Relaxed surfaces of BeSiAl2As4 (I-42m)

Miller indices refer to the conventional cell with roughly a = 5.5 Å, c = 11.1 Å. A slab's termination, or an adsorbate's site, needn't be the most stable one. Unless it was free, the lattice is the bulk crystal's, which may come from another functional.

A (101) slab with H added as an adsorbate (8 Al, 16 As, 4 Be, 1 H and 4 Si atoms, net moment 1 μB), relaxed in r2SCAN with the first 21 atoms held:
33
Lattice="5.5038 0 0 0 12.3509 0 0 0 23.7743" pbc="T T F"
As 1.027 4.35 6.044
As 3.962 10.514 6.185
Be 0.008 11.845 6.667
Al 2.452 2.959 7.204
As 4.109 6.664 7.314
Al 5.223 8.759 7.342
As 1.574 0.632 7.51
Si 0.128 4.991 8.062
Si 2.871 11.099 8.216
As 4.166 3.231 8.875
As 1.469 9.315 8.889
Al 2.909 7.348 9.349
Al 0.034 1.278 9.394
As 1.474 5.483 10.004
As 4.263 11.642 10.048
Be 2.825 3.761 10.629
Be 0.073 9.86 10.646
As 1.511 1.979 11.227
As 4.226 8.138 11.27
Al 0.157 6.274 11.925
Al 2.786 12.343 11.881
As 4.208 4.321 12.393
As 1.38 10.435 12.431
Si 0.088 2.513 13.066
Si 2.863 8.69 13.134
As 4.267 0.642 13.742
As 1.373 7.004 13.94
Al 2.456 4.872 13.951
Al 0.113 10.984 14.478
Be 2.7 1.722 14.666
As 1.182 3.125 15.09
As 4.093 9.154 15.084
H 1.089 11.58 15.597

A (101) slab with H added as an adsorbate (8 Al, 16 As, 4 Be, 1 H and 4 Si atoms, net moment 1 μB), relaxed in r2SCAN with the first 21 atoms held:
33
Lattice="5.5038 0 0 0 12.3509 0 0 0 23.7743" pbc="T T F"
As 1.027 4.35 6.044
As 3.962 10.514 6.185
Be 0.008 11.845 6.667
Al 2.452 2.959 7.204
As 4.109 6.664 7.314
Al 5.223 8.759 7.342
As 1.574 0.632 7.51
Si 0.128 4.991 8.062
Si 2.871 11.099 8.216
As 4.166 3.231 8.875
As 1.469 9.315 8.889
Al 2.909 7.348 9.349
Al 0.034 1.278 9.394
As 1.474 5.483 10.004
As 4.263 11.642 10.048
Be 2.825 3.761 10.629
Be 0.073 9.86 10.646
As 1.511 1.979 11.227
As 4.226 8.138 11.27
Al 0.157 6.274 11.925
Al 2.786 12.343 11.881
As 4.194 4.336 12.393
As 1.437 10.399 12.385
Si 0.035 2.522 13.085
Si 2.92 8.679 13.175
As 4.135 0.706 13.79
Al 2.443 4.779 13.985
As 1.418 6.976 13.962
Al 0.093 11.159 14.247
Be 2.194 1.087 14.788
As 1.173 3.013 15.074
As 4.225 9.272 15.099
H 1.373 12.175 15.067

A (101) slab with H added as an adsorbate (8 Al, 16 As, 4 Be, 1 H and 4 Si atoms, net moment 1 μB), relaxed in r2SCAN with the first 21 atoms held:
33
Lattice="5.5038 0 0 0 12.3509 0 0 0 23.7743" pbc="T T F"
As 1.027 4.35 6.044
As 3.962 10.514 6.185
Be 0.008 11.845 6.667
Al 2.452 2.959 7.204
As 4.109 6.664 7.314
Al 5.223 8.759 7.342
As 1.574 0.632 7.51
Si 0.128 4.991 8.062
Si 2.871 11.099 8.216
As 4.166 3.231 8.875
As 1.469 9.315 8.889
Al 2.909 7.348 9.349
Al 0.034 1.278 9.394
As 1.474 5.483 10.004
As 4.263 11.642 10.048
Be 2.825 3.761 10.629
Be 0.073 9.86 10.646
As 1.511 1.979 11.227
As 4.226 8.138 11.27
Al 0.157 6.274 11.925
Al 2.786 12.343 11.881
As 4.21 4.321 12.386
As 1.391 10.423 12.419
Si 0.08 2.523 13.067
Si 2.857 8.675 13.127
As 4.248 0.665 13.749
Al 2.458 4.84 13.942
As 1.396 6.979 13.945
Al 0.113 11.044 14.421
Be 2.575 1.586 14.672
As 1.17 3.114 15.091
As 4.081 9.227 15.114
H 2.971 10.183 15.561

A (101) slab (8 Al, 16 As, 4 Be and 4 Si atoms), relaxed in r2SCAN with the first 21 atoms held:
32
Lattice="5.5038 0 0 0 12.3509 0 0 0 23.7743" pbc="T T F"
As 1.027 4.35 6.044
As 3.962 10.514 6.185
Be 0.008 11.845 6.667
Al 2.452 2.959 7.204
As 4.109 6.664 7.314
Al 5.223 8.759 7.342
As 1.574 0.632 7.51
Si 0.128 4.991 8.062
Si 2.871 11.099 8.216
As 4.166 3.231 8.875
As 1.469 9.315 8.889
Al 2.909 7.348 9.349
Al 0.034 1.278 9.394
As 1.474 5.483 10.004
As 4.263 11.642 10.048
Be 2.825 3.761 10.629
Be 0.073 9.86 10.646
As 1.511 1.979 11.227
As 4.226 8.138 11.27
Al 0.157 6.274 11.925
Al 2.786 12.343 11.881
As 4.222 4.305 12.385
As 1.413 10.391 12.401
Si 0.12 2.522 13.057
Si 2.88 8.63 13.212
As 4.326 0.639 13.763
Al 2.471 4.862 13.931
As 1.357 6.957 13.961
Al 5.202 10.664 14.071
Be 2.759 1.776 14.606
As 1.21 3.107 15.09
As 3.783 9.267 15.229
